Relaxed crystal structures

Sn2O(CN2) (Pccn), relaxed in r2SCAN+rVV10:
{"group": "Pccn", "cell": {"a": 5.307, "b": 13.433, "c": 5.509}, "sites": [["Sn", "8e", 0.0385, 0.151, 0.4704], ["C", "4a", 0, 0, 0], ["O", "4c", 0.25, 0.25, 0.2542], ["N", "8e", 0.1264, 0.0651, 0.0961]]}

ZnCO3 (R-3c), relaxed in r2SCAN+rVV10:
{"group": "R-3c", "cell": {"a": 4.64, "c": 14.845}, "sites": [["Zn", "6b", 0, 0, 0], ["C", "6a", 0, 0, 0.25], ["O", "18e", 0.2769, 0, 0.25]]}

Tl2Mg(CO3)2 (R-3), relaxed in r2SCAN+rVV10:
{"group": "R-3", "cell": {"a": 4.961, "c": 22.109}, "sites": [["Tl", "6c", 0, 0, 0.2152], ["Mg", "3a", 0, 0, 0], ["C", "6c", 0, 0, 0.3865], ["O", "18f", 0.047, 0.4488, 0.2789]]}

Tl2Mg(CO3)2 (R-3m), relaxed in r2SCAN+rVV10:
{"group": "R-3m", "cell": {"a": 5.113, "c": 19.641}, "sites": [["Tl", "6c", 0, 0, 0.2135], ["Mg", "3a", 0, 0, 0], ["C", "6c", 0, 0, 0.3938], ["O", "18h", -0.1451, 0.1451, 0.3954]]}

Ti(CO3)2 (P21/c), relaxed in r2SCAN+rVV10:
{"group": "P2_1/c", "cell": {"a": 4.711, "b": 7.725, "c": 6.153, "beta": 119.78}, "sites": [["Ti", "2a", 0, 0, 0], ["C", "4e", 0.3233, 0.1377, 0.7231], ["O", "4e", 0.1924, 0.0166, 0.7863], ["O", "4e", 0.1675, 0.2207, 0.1381], ["O", "4e", 0.4, 0.6174, 0.7614]]}

Ti(CO3)2 (P-3), relaxed in r2SCAN+rVV10:
{"group": "P-3", "cell": {"a": 4.744, "c": 4.82}, "sites": [["Ti", "1a", 0, 0, 0], ["C", "2d", "1/3", "2/3", 0.771], ["O", "6g", 0.3747, 0.0937, 0.2299]]}

Al4CO4 (Cmc21), relaxed in r2SCAN+rVV10:
{"group": "Cmc2_1", "cell": {"a": 5.737, "b": 8.51, "c": 9.079}, "sites": [["Al", "4a", 0, 0.0611, 0], ["Al", "4a", 0, 0.3986, 0.0803], ["Al", "8b", 0.2287, 0.335, 0.7902], ["C", "4a", 0, 0.195, 0.1746], ["O", "4a", 0, 0.1938, 0.844], ["O", "4a", 0, 0.4413, 0.7005], ["O", "8b", 0.245, 0.0659, 0.4661]]}

LaAg(CO3)2 (C2/c), relaxed in r2SCAN+rVV10:
{"group": "C2/c", "cell": {"a": 10.351, "b": 8.09, "c": 7.559, "beta": 123.15}, "sites": [["Ag", "4e", 0, 0.0701, 0.25], ["La", "4e", 0, 0.6027, 0.25], ["C", "8f", 0.2404, 0.37, 0.2956], ["O", "8f", 0.0988, 0.3693, 0.1331], ["O", "8f", 0.1531, 0.1971, 0.7134], ["O", "8f", 0.2352, 0.0544, 0.5387]]}

LaAg(CO3)2 (Pmc21), relaxed in r2SCAN+rVV10:
{"group": "Pmc2_1", "cell": {"a": 5.137, "b": 6.423, "c": 7.38}, "sites": [["La", "2a", 0, 0.1293, 0], ["Ag", "2b", 0.5, 0.4988, 0.2118], ["C", "2b", 0.5, 0.9627, 0.167], ["C", "2a", 0, 0.5858, 0.9207], ["O", "2b", 0.5, 0.1296, 0.0699], ["O", "4c", 0.2795, 0.8815, 0.2093], ["O", "2a", 0, 0.765, 0.8429], ["O", "4c", 0.2124, 0.4888, 0.9581]]}
